Relaxed structures from a DFT study of the reaction Si2H6(g) → Si2H5* + H* (dissociative adsorption) at the two atoms of one dimer (bare Si and bare Si) on clean Si(001)-2×1, with one Sn atom just under the site

They can include metastable forms and reference structures, such as a clean host or a free molecule. Learned potentials proposed many of the starting structures, and made any amorphous part.

A slab (H32Si111Sn), relaxed in r2SCAN+rVV10 with the first 64 atoms held:
144
Lattice="15.3748 0 0 0 15.3748 0 0 0 27.5" pbc="T T F"
H 1.922 0.789 6
H 5.766 0.789 6
H 9.609 0.789 6
H 13.453 0.789 6
H 1.922 3.055 6
H 5.766 3.055 6
H 9.609 3.055 6
H 13.453 3.055 6
H 1.922 4.633 6
H 5.766 4.633 6
H 9.609 4.633 6
H 13.453 4.633 6
H 1.922 6.899 6
H 5.766 6.899 6
H 9.609 6.899 6
H 13.453 6.899 6
H 1.922 8.476 6
H 5.766 8.476 6
H 9.609 8.476 6
H 13.453 8.476 6
H 1.922 10.742 6
H 5.766 10.742 6
H 9.609 10.742 6
H 13.453 10.742 6
H 1.922 12.32 6
H 5.766 12.32 6
H 9.609 12.32 6
H 13.453 12.32 6
H 1.922 14.586 6
H 5.766 14.586 6
H 9.609 14.586 6
H 13.453 14.586 6
Si 1.922 1.922 6.968
Si 5.766 1.922 6.968
Si 9.609 1.922 6.968
Si 13.453 1.922 6.968
Si 1.922 5.766 6.968
Si 5.766 5.766 6.968
Si 9.609 5.766 6.968
Si 13.453 5.766 6.968
Si 1.922 9.609 6.968
Si 5.766 9.609 6.968
Si 9.609 9.609 6.968
Si 13.453 9.609 6.968
Si 1.922 13.453 6.968
Si 5.766 13.453 6.968
Si 9.609 13.453 6.968
Si 13.453 13.453 6.968
Si 0 1.922 8.327
Si 3.844 1.922 8.327
Si 7.687 1.922 8.327
Si 11.531 1.922 8.327
Si 0 5.766 8.327
Si 3.844 5.766 8.327
Si 7.687 5.766 8.327
Si 11.531 5.766 8.327
Si 0 9.609 8.327
Si 3.844 9.609 8.327
Si 7.687 9.609 8.327
Si 11.531 9.609 8.327
Si 0 13.453 8.327
Si 3.844 13.453 8.327
Si 7.687 13.453 8.327
Si 11.531 13.453 8.327
Si 3.915 0 9.685
Si 7.676 0.001 9.688
Si 11.599 -0.001 9.682
Si 15.365 -0.001 9.683
Si 3.849 3.837 9.678
Si 7.626 3.848 9.69
Si 11.543 3.845 9.686
Si 15.303 3.843 9.679
Si 3.898 7.69 9.678
Si 7.672 7.684 9.692
Si 11.591 7.688 9.685
Si 15.348 7.689 9.683
Si 3.866 11.528 9.687
Si 7.626 11.531 9.683
Si 11.554 11.534 9.681
Si 15.319 11.533 9.679
Si 9.646 0.014 10.944
Si 1.88 3.835 10.936
Si 1.941 7.69 10.935
Si 1.896 11.528 10.941
Si 9.585 11.547 10.934
Si 1.96 15.372 10.941
Si 9.583 3.874 10.955
Si 9.643 7.698 10.954
Si 5.802 -0.002 11.149
Si 5.72 3.822 11.131
Si 13.421 3.848 11.142
Si 5.781 7.693 11.133
Si 13.475 7.686 11.148
Si 5.743 11.519 11.148
Si 13.434 11.538 11.131
Si 13.489 15.371 11.135
Si 1.864 5.763 12.249
Si 1.927 1.918 12.272
Si 9.621 1.943 12.263
Si 9.644 5.791 12.297
Si 1.929 9.606 12.27
Si 9.625 9.631 12.261
Si 1.93 13.45 12.267
Si 9.615 13.465 12.273
Si 13.465 1.918 12.534
Si 5.617 5.757 12.494
Si 13.467 9.623 12.536
Si 13.462 13.452 12.548
Si 5.78 1.917 12.569
Si 13.438 5.763 12.566
Si 5.78 9.595 12.567
Si 5.771 13.444 12.551
Si 3.743 1.809 13.814
Si 11.446 1.824 13.782
Si 0.106 2.023 13.803
Si 7.83 1.953 13.811
Si 0.082 5.656 13.805
Si 3.649 5.872 13.781
Si 11.434 5.881 13.846
Si 3.743 9.49 13.809
Si 11.451 9.534 13.79
Si 0.11 9.72 13.802
Si 7.83 9.712 13.8
Si 0.116 13.343 13.801
Si 7.79 13.297 13.814
Si 3.744 13.552 13.804
Si 11.438 13.566 13.805
Sn 7.669 5.572 14.046
Si 2.825 3.828 14.536
Si 0.98 7.686 14.536
Si 2.864 11.522 14.539
Si 10.537 11.547 14.537
Si 8.704 15.297 14.506
Si 0.996 15.372 14.538
Si 10.567 3.824 14.576
Si 8.766 7.768 14.674
Si 10.92 0.01 15.253
Si 0.606 3.838 15.262
Si 3.201 7.678 15.268
Si 11.014 7.742 15.29
Si 0.64 11.53 15.261
Si 8.313 11.511 15.281
Si 3.219 15.366 15.264
Si 8.419 3.557 15.493

A slab (H38Si113Sn), relaxed in r2SCAN+rVV10 with the first 64 atoms held:
152
Lattice="15.3748 0 0 0 15.3748 0 0 0 27.5" pbc="T T F"
H 1.922 0.789 6
H 5.766 0.789 6
H 9.609 0.789 6
H 13.453 0.789 6
H 1.922 3.055 6
H 5.766 3.055 6
H 9.609 3.055 6
H 13.453 3.055 6
H 1.922 4.633 6
H 5.766 4.633 6
H 9.609 4.633 6
H 13.453 4.633 6
H 1.922 6.899 6
H 5.766 6.899 6
H 9.609 6.899 6
H 13.453 6.899 6
H 1.922 8.476 6
H 5.766 8.476 6
H 9.609 8.476 6
H 13.453 8.476 6
H 1.922 10.742 6
H 5.766 10.742 6
H 9.609 10.742 6
H 13.453 10.742 6
H 1.922 12.32 6
H 5.766 12.32 6
H 9.609 12.32 6
H 13.453 12.32 6
H 1.922 14.586 6
H 5.766 14.586 6
H 9.609 14.586 6
H 13.453 14.586 6
Si 1.922 1.922 6.968
Si 5.766 1.922 6.968
Si 9.609 1.922 6.968
Si 13.453 1.922 6.968
Si 1.922 5.766 6.968
Si 5.766 5.766 6.968
Si 9.609 5.766 6.968
Si 13.453 5.766 6.968
Si 1.922 9.609 6.968
Si 5.766 9.609 6.968
Si 9.609 9.609 6.968
Si 13.453 9.609 6.968
Si 1.922 13.453 6.968
Si 5.766 13.453 6.968
Si 9.609 13.453 6.968
Si 13.453 13.453 6.968
Si 0 1.922 8.327
Si 3.844 1.922 8.327
Si 7.687 1.922 8.327
Si 11.531 1.922 8.327
Si 0 5.766 8.327
Si 3.844 5.766 8.327
Si 7.687 5.766 8.327
Si 11.531 5.766 8.327
Si 0 9.609 8.327
Si 3.844 9.609 8.327
Si 7.687 9.609 8.327
Si 11.531 9.609 8.327
Si 0 13.453 8.327
Si 3.844 13.453 8.327
Si 7.687 13.453 8.327
Si 11.531 13.453 8.327
Si 3.915 0.001 9.685
Si 7.675 0.001 9.688
Si 11.595 -0.001 9.683
Si 15.365 -0.001 9.683
Si 3.851 3.838 9.68
Si 7.629 3.848 9.693
Si 11.545 3.841 9.683
Si 15.303 3.843 9.68
Si 3.898 7.691 9.676
Si 7.672 7.684 9.691
Si 11.592 7.689 9.68
Si 15.347 7.689 9.682
Si 3.867 11.529 9.689
Si 7.63 11.53 9.685
Si 11.553 11.535 9.68
Si 15.317 11.531 9.68
Si 1.959 -0.001 10.941
Si 9.642 0.01 10.947
Si 1.88 3.836 10.937
Si 1.94 7.689 10.932
Si 9.645 7.694 10.946
Si 1.896 11.528 10.943
Si 9.59 11.538 10.938
Si 9.59 3.862 10.955
Si 5.722 3.828 11.135
Si 13.418 3.846 11.141
Si 5.778 7.698 11.132
Si 13.473 7.684 11.144
Si 13.43 11.535 11.132
Si 13.488 15.37 11.134
Si 5.801 0.004 11.152
Si 5.744 11.523 11.151
Si 1.86 5.766 12.25
Si 1.926 1.919 12.273
Si 9.621 1.935 12.273
Si 9.653 5.782 12.276
Si 1.925 9.603 12.27
Si 9.63 9.622 12.26
Si 1.927 13.451 12.268
Si 9.611 13.458 12.271
Si 13.462 1.915 12.534
Si 5.618 5.766 12.497
Si 13.452 9.618 12.536
Si 13.457 13.451 12.545
Si 5.782 1.924 12.574
Si 13.423 5.764 12.561
Si 5.782 9.6 12.569
Si 5.77 13.45 12.554
Si 3.741 1.816 13.815
Si 11.449 1.812 13.79
Si 0.103 2.023 13.801
Si 7.828 1.979 13.825
Si 0.069 5.652 13.799
Si 3.647 5.878 13.781
Si 11.42 5.889 13.842
Si 3.74 9.496 13.808
Si 11.443 9.501 13.806
Si 0.098 9.719 13.794
Si 7.846 9.727 13.78
Si 0.11 13.344 13.799
Si 7.792 13.319 13.814
Si 3.741 13.559 13.806
Si 11.432 13.554 13.802
Sn 7.711 5.624 13.99
Si 2.821 3.835 14.536
Si 0.953 7.683 14.531
Si 2.853 11.528 14.534
Si 10.544 11.526 14.53
Si 8.704 15.321 14.516
Si 0.99 15.373 14.541
Si 10.575 3.822 14.563
Si 8.703 7.829 14.847
Si 0.6 3.841 15.263
Si 3.178 7.683 15.262
Si 0.63 11.528 15.259
Si 8.32 11.519 15.262
Si 3.214 15.372 15.268
Si 10.922 15.371 15.256
Si 11.041 7.727 15.35
Si 8.426 3.611 15.469
H 5.967 9.057 16.16
H 5.436 5.385 16.401
H 8.126 8.026 16.536
Si 6.699 8.231 17.144
Si 5.806 6.122 17.634
H 6.835 5.367 18.389
H 7.008 9.022 18.362
H 4.611 6.338 18.485

A slab (H38Si113Sn), relaxed in r2SCAN+rVV10 with the first 64 atoms held:
152
Lattice="15.3748 0 0 0 15.3748 0 0 0 27.5" pbc="T T F"
H 1.922 0.789 6
H 5.766 0.789 6
H 9.609 0.789 6
H 13.453 0.789 6
H 1.922 3.055 6
H 5.766 3.055 6
H 9.609 3.055 6
H 13.453 3.055 6
H 1.922 4.633 6
H 5.766 4.633 6
H 9.609 4.633 6
H 13.453 4.633 6
H 1.922 6.899 6
H 5.766 6.899 6
H 9.609 6.899 6
H 13.453 6.899 6
H 1.922 8.476 6
H 5.766 8.476 6
H 9.609 8.476 6
H 13.453 8.476 6
H 1.922 10.742 6
H 5.766 10.742 6
H 9.609 10.742 6
H 13.453 10.742 6
H 1.922 12.32 6
H 5.766 12.32 6
H 9.609 12.32 6
H 13.453 12.32 6
H 1.922 14.586 6
H 5.766 14.586 6
H 9.609 14.586 6
H 13.453 14.586 6
Si 1.922 1.922 6.968
Si 5.766 1.922 6.968
Si 9.609 1.922 6.968
Si 13.453 1.922 6.968
Si 1.922 5.766 6.968
Si 5.766 5.766 6.968
Si 9.609 5.766 6.968
Si 13.453 5.766 6.968
Si 1.922 9.609 6.968
Si 5.766 9.609 6.968
Si 9.609 9.609 6.968
Si 13.453 9.609 6.968
Si 1.922 13.453 6.968
Si 5.766 13.453 6.968
Si 9.609 13.453 6.968
Si 13.453 13.453 6.968
Si 0 1.922 8.327
Si 3.844 1.922 8.327
Si 7.687 1.922 8.327
Si 11.531 1.922 8.327
Si 0 5.766 8.327
Si 3.844 5.766 8.327
Si 7.687 5.766 8.327
Si 11.531 5.766 8.327
Si 0 9.609 8.327
Si 3.844 9.609 8.327
Si 7.687 9.609 8.327
Si 11.531 9.609 8.327
Si 0 13.453 8.327
Si 3.844 13.453 8.327
Si 7.687 13.453 8.327
Si 11.531 13.453 8.327
Si 3.915 0.001 9.685
Si 7.675 0 9.688
Si 11.595 -0.001 9.682
Si 15.365 -0.001 9.682
Si 3.851 3.838 9.681
Si 7.629 3.849 9.693
Si 11.545 3.843 9.685
Si 15.303 3.843 9.68
Si 3.897 7.691 9.676
Si 7.672 7.684 9.692
Si 11.592 7.688 9.681
Si 15.348 7.688 9.681
Si 3.866 11.529 9.688
Si 7.63 11.53 9.685
Si 11.553 11.535 9.68
Si 15.317 11.532 9.678
Si 9.642 0.009 10.949
Si 1.88 3.836 10.938
Si 1.939 7.685 10.931
Si 9.646 7.692 10.949
Si 1.895 11.526 10.941
Si 9.59 11.538 10.938
Si 1.96 15.372 10.941
Si 9.588 3.865 10.959
Si 5.723 3.828 11.135
Si 13.42 3.849 11.144
Si 5.778 7.697 11.132
Si 13.475 7.683 11.143
Si 5.744 11.524 11.147
Si 13.432 11.535 11.131
Si 13.488 15.373 11.132
Si 5.801 0.004 11.151
Si 1.925 1.918 12.272
Si 9.62 1.935 12.272
Si 1.861 5.764 12.253
Si 9.65 5.784 12.287
Si 1.921 9.601 12.264
Si 9.633 9.623 12.26
Si 1.927 13.448 12.267
Si 9.613 13.457 12.275
Si 13.461 1.917 12.534
Si 5.619 5.766 12.499
Si 13.46 9.616 12.533
Si 13.46 13.454 12.541
Si 5.782 1.923 12.573
Si 13.427 5.767 12.566
Si 5.778 9.601 12.564
Si 5.767 13.449 12.552
Si 3.741 1.814 13.813
Si 11.446 1.82 13.79
Si 0.103 2.023 13.801
Si 7.828 1.978 13.824
Si 0.074 5.659 13.807
Si 3.65 5.877 13.783
Si 11.423 5.894 13.848
Si 3.735 9.493 13.797
Si 11.452 9.504 13.801
Si 0.104 9.711 13.797
Si 7.841 9.718 13.771
Si 0.11 13.344 13.799
Si 7.787 13.322 13.812
Si 3.741 13.554 13.807
Si 11.44 13.563 13.802
Sn 7.703 5.618 14.005
Si 2.822 3.833 14.534
Si 0.977 7.684 14.544
Si 2.853 11.524 14.532
Si 10.567 11.531 14.522
Si 8.704 15.321 14.514
Si 0.989 15.372 14.54
Si 10.571 3.83 14.568
Si 8.699 7.826 14.85
Si 8.336 11.516 15.237
Si 10.922 0.003 15.256
Si 0.602 3.839 15.26
Si 3.207 7.687 15.269
Si 11.034 7.736 15.345
Si 0.629 11.526 15.255
Si 3.214 15.37 15.264
Si 8.422 3.604 15.476
H 5.411 10.325 16.267
H 7.833 8.016 16.386
Si 7.782 8.791 17.742
Si 5.911 10.204 17.66
H 9.098 9.441 17.906
H 6.301 11.532 18.189
H 4.842 9.614 18.507
H 7.656 7.644 18.677

A slab (H38Si113Sn), relaxed in r2SCAN+rVV10 with the first 64 atoms held:
152
Lattice="15.3748 0 0 0 15.3748 0 0 0 27.5" pbc="T T F"
H 1.922 0.789 6
H 5.766 0.789 6
H 9.609 0.789 6
H 13.453 0.789 6
H 1.922 3.055 6
H 5.766 3.055 6
H 9.609 3.055 6
H 13.453 3.055 6
H 1.922 4.633 6
H 5.766 4.633 6
H 9.609 4.633 6
H 13.453 4.633 6
H 1.922 6.899 6
H 5.766 6.899 6
H 9.609 6.899 6
H 13.453 6.899 6
H 1.922 8.476 6
H 5.766 8.476 6
H 9.609 8.476 6
H 13.453 8.476 6
H 1.922 10.742 6
H 5.766 10.742 6
H 9.609 10.742 6
H 13.453 10.742 6
H 1.922 12.32 6
H 5.766 12.32 6
H 9.609 12.32 6
H 13.453 12.32 6
H 1.922 14.586 6
H 5.766 14.586 6
H 9.609 14.586 6
H 13.453 14.586 6
Si 1.922 1.922 6.968
Si 5.766 1.922 6.968
Si 9.609 1.922 6.968
Si 13.453 1.922 6.968
Si 1.922 5.766 6.968
Si 5.766 5.766 6.968
Si 9.609 5.766 6.968
Si 13.453 5.766 6.968
Si 1.922 9.609 6.968
Si 5.766 9.609 6.968
Si 9.609 9.609 6.968
Si 13.453 9.609 6.968
Si 1.922 13.453 6.968
Si 5.766 13.453 6.968
Si 9.609 13.453 6.968
Si 13.453 13.453 6.968
Si 0 1.922 8.327
Si 3.844 1.922 8.327
Si 7.687 1.922 8.327
Si 11.531 1.922 8.327
Si 0 5.766 8.327
Si 3.844 5.766 8.327
Si 7.687 5.766 8.327
Si 11.531 5.766 8.327
Si 0 9.609 8.327
Si 3.844 9.609 8.327
Si 7.687 9.609 8.327
Si 11.531 9.609 8.327
Si 0 13.453 8.327
Si 3.844 13.453 8.327
Si 7.687 13.453 8.327
Si 11.531 13.453 8.327
Si 3.912 0 9.686
Si 7.672 0.001 9.688
Si 11.596 0 9.68
Si 15.365 -0.001 9.682
Si 3.848 3.836 9.679
Si 7.624 3.848 9.691
Si 11.543 3.844 9.685
Si 15.306 3.844 9.681
Si 3.9 7.69 9.676
Si 7.67 7.684 9.693
Si 11.59 7.688 9.683
Si 15.351 7.689 9.682
Si 3.869 11.53 9.687
Si 7.626 11.53 9.685
Si 11.554 11.534 9.68
Si 15.323 11.532 9.68
Si 1.956 -0.001 10.944
Si 9.643 0.013 10.943
Si 1.883 3.839 10.942
Si 1.945 7.69 10.933
Si 1.903 11.529 10.942
Si 9.587 11.542 10.935
Si 9.582 3.871 10.955
Si 9.642 7.697 10.953
Si 5.718 3.824 11.133
Si 13.42 3.847 11.14
Si 5.78 7.695 11.136
Si 13.474 7.683 11.142
Si 13.435 11.535 11.129
Si 13.488 15.372 11.131
Si 5.799 -0.001 11.152
Si 5.743 11.518 11.152
Si 1.922 1.919 12.274
Si 9.618 1.94 12.265
Si 1.866 5.766 12.25
Si 9.645 5.79 12.293
Si 1.933 9.609 12.261
Si 9.627 9.628 12.266
Si 1.926 13.451 12.268
Si 9.614 13.463 12.269
Si 13.464 1.917 12.532
Si 5.605 5.759 12.495
Si 13.47 9.618 12.53
Si 13.46 13.453 12.539
Si 5.774 1.919 12.572
Si 13.438 5.763 12.56
Si 5.772 9.596 12.574
Si 5.77 13.444 12.554
Si 3.735 1.818 13.815
Si 11.446 1.817 13.782
Si 0.101 2.026 13.804
Si 7.826 1.957 13.815
Si 0.09 5.665 13.782
Si 3.643 5.89 13.792
Si 11.436 5.875 13.841
Si 3.733 9.476 13.817
Si 11.459 9.523 13.791
Si 0.129 9.704 13.763
Si 7.828 9.718 13.805
Si 0.106 13.346 13.797
Si 7.794 13.3 13.813
Si 3.74 13.553 13.806
Si 11.438 13.566 13.797
Sn 7.668 5.575 14.035
Si 0.985 -0.001 14.54
Si 2.817 3.844 14.527
Si 2.861 11.516 14.523
Si 10.554 11.54 14.532
Si 8.707 15.302 14.507
Si 10.57 3.818 14.573
Si 0.898 7.684 14.685
Si 8.76 7.771 14.674
Si 0.597 3.854 15.248
Si 0.631 11.519 15.23
Si 10.924 0.004 15.255
Si 3.213 7.679 15.318
Si 11.008 7.731 15.289
Si 8.334 11.517 15.279
Si 3.208 15.37 15.26
Si 8.421 3.566 15.488
H 0.153 7.549 16.282
H 13.804 9.227 16.557
Si 14.779 8.429 17.331
H 2.248 9.791 17.741
H 14.09 7.358 18.092
Si 1.026 9.598 18.555
H 0.44 10.896 18.964
H 1.345 8.786 19.758
